Relaxed crystal structures

Ba2Y(CO3)2F3 (Pbcn), relaxed in r2SCAN:
{"group": "Pbcn", "cell": {"a": 9.467, "b": 6.96, "c": 11.805}, "sites": [["Ba", "8d", 0.1203, 0.2382, 0.0711], ["Y", "4c", 0, 0.7726, 0.25], ["C", "8d", 0.1943, 0.4795, 0.3204], ["O", "8d", 0.0894, 0.4797, 0.8862], ["O", "8d", 0.1876, 0.4562, 0.7176], ["O", "8d", 0.202, 0.1197, 0.8552], ["F", "4c", 0, 0.1003, 0.25], ["F", "8d", 0.0941, 0.1504, 0.578]]}

Ba5Sc2Hf2O11F2 (I4/mmm), relaxed in r2SCAN:
{"group": "I4/mmm", "cell": {"a": 4.166, "c": 38.84}, "sites": [["Ba", "2b", 0, 0, 0.5], ["Ba", "4e", 0, 0, 0.3918], ["Ba", "4e", 0, 0, 0.2924], ["Hf", "4e", 0, 0, 0.0539], ["Sc", "4e", 0, 0, 0.1591], ["O", "2a", 0, 0, 0], ["O", "8g", 0, 0.5, 0.054], ["O", "4e", 0, 0, 0.1075], ["O", "8g", 0, 0.5, 0.1655], ["F", "4e", 0, 0, 0.2216]]}

Ba5Sc2Sn2O11F2 (I4/mmm), relaxed in r2SCAN:
{"group": "I4/mmm", "cell": {"a": 4.145, "c": 38.638}, "sites": [["Ba", "2b", 0, 0, 0.5], ["Ba", "4e", 0, 0, 0.3931], ["Ba", "4e", 0, 0, 0.2927], ["Sn", "4e", 0, 0, 0.0533], ["Sc", "4e", 0, 0, 0.1582], ["O", "2a", 0, 0, 0], ["O", "8g", 0, 0.5, 0.0536], ["O", "4e", 0, 0, 0.1063], ["O", "8g", 0, 0.5, 0.1648], ["F", "4e", 0, 0, 0.2213]]}

Ba5In2Hf2O11F2 (I4/mmm), relaxed in r2SCAN:
{"group": "I4/mmm", "cell": {"a": 4.186, "c": 39.477}, "sites": [["Ba", "2b", 0, 0, 0.5], ["Ba", "4e", 0, 0, 0.3937], ["Ba", "4e", 0, 0, 0.2923], ["Hf", "4e", 0, 0, 0.0529], ["In", "4e", 0, 0, 0.1583], ["O", "2a", 0, 0, 0], ["O", "8g", 0, 0.5, 0.053], ["O", "4e", 0, 0, 0.1051], ["O", "8g", 0, 0.5, 0.1656], ["F", "4e", 0, 0, 0.2235]]}

Ba5Lu2Hf2O11F2 (I4/mmm), relaxed in r2SCAN:
{"group": "I4/mmm", "cell": {"a": 4.237, "c": 39.299}, "sites": [["Ba", "2b", 0, 0, 0.5], ["Ba", "4e", 0, 0, 0.3941], ["Ba", "4e", 0, 0, 0.292], ["Hf", "4e", 0, 0, 0.0529], ["Lu", "4e", 0, 0, 0.1592], ["O", "2a", 0, 0, 0], ["O", "8g", 0, 0.5, 0.0531], ["O", "4e", 0, 0, 0.1052], ["O", "8g", 0, 0.5, 0.167], ["F", "4e", 0, 0, 0.2229]]}

Ba5Sc2Ti2O11F2 (I4/mmm), relaxed in r2SCAN:
{"group": "I4/mmm", "cell": {"a": 4.07, "c": 38.359}, "sites": [["Ba", "2b", 0, 0, 0.5], ["Ba", "4e", 0, 0, 0.3967], ["Ba", "4e", 0, 0, 0.2934], ["Ti", "4e", 0, 0, 0.0516], ["Sc", "4e", 0, 0, 0.1552], ["O", "2a", 0, 0, 0], ["O", "8g", 0, 0.5, 0.0518], ["O", "4e", 0, 0, 0.1021], ["O", "8g", 0, 0.5, 0.1628], ["F", "4e", 0, 0, 0.221]]}

Ba9Sc2Hf6O23F2 (I4/mmm), relaxed in r2SCAN:
{"group": "I4/mmm", "cell": {"a": 4.172, "c": 72.234}, "sites": [["Ba", "2b", 0, 0, 0.5], ["Ba", "4e", 0, 0, 0.4421], ["Ba", "4e", 0, 0, 0.3843], ["Ba", "4e", 0, 0, 0.3261], ["Ba", "4e", 0, 0, 0.2728], ["Hf", "4e", 0, 0, 0.0289], ["Hf", "4e", 0, 0, 0.0868], ["Hf", "4e", 0, 0, 0.1447], ["Sc", "4e", 0, 0, 0.2012], ["O", "2a", 0, 0, 0], ["O", "8g", 0, 0.5, 0.0289], ["O", "4e", 0, 0, 0.0579], ["O", "8g", 0, 0.5, 0.0868], ["O", "4e", 0, 0, 0.1157], ["O", "8g", 0, 0.5, 0.1447], ["O", "4e", 0, 0, 0.1735], ["O", "8g", 0, 0.5, 0.2046], ["F", "4e", 0, 0, 0.2347]]}

Ba9Sc2Hf6O23F2 (I-4m2), relaxed in r2SCAN:
{"group": "I-4m2", "cell": {"a": 4.175, "c": 71.834}, "sites": [["Ba", "2b", 0, 0, 0.5], ["Ba", "4e", 0, 0, 0.4416], ["Ba", "4e", 0, 0, 0.384], ["Ba", "4e", 0, 0, 0.3261], ["Ba", "4e", 0, 0, 0.2694], ["Sc", "4e", 0, 0, 0.0287], ["Hf", "4e", 0, 0, 0.0867], ["Hf", "4e", 0, 0, 0.145], ["Hf", "4e", 0, 0, 0.2035], ["O", "2a", 0, 0, 0], ["F", "4f", 0, 0.5, 0.0291], ["O", "4f", 0, 0.5, 0.9714], ["O", "4e", 0, 0, 0.0578], ["O", "4f", 0, 0.5, 0.0866], ["O", "4f", 0, 0.5, 0.913], ["O", "4e", 0, 0, 0.1159], ["O", "4f", 0, 0.5, 0.145], ["O", "4f", 0, 0.5, 0.855], ["O", "4e", 0, 0, 0.1741], ["O", "4f", 0, 0.5, 0.2032], ["O", "4f", 0, 0.5, 0.7968], ["O", "4e", 0, 0, 0.2324]]}
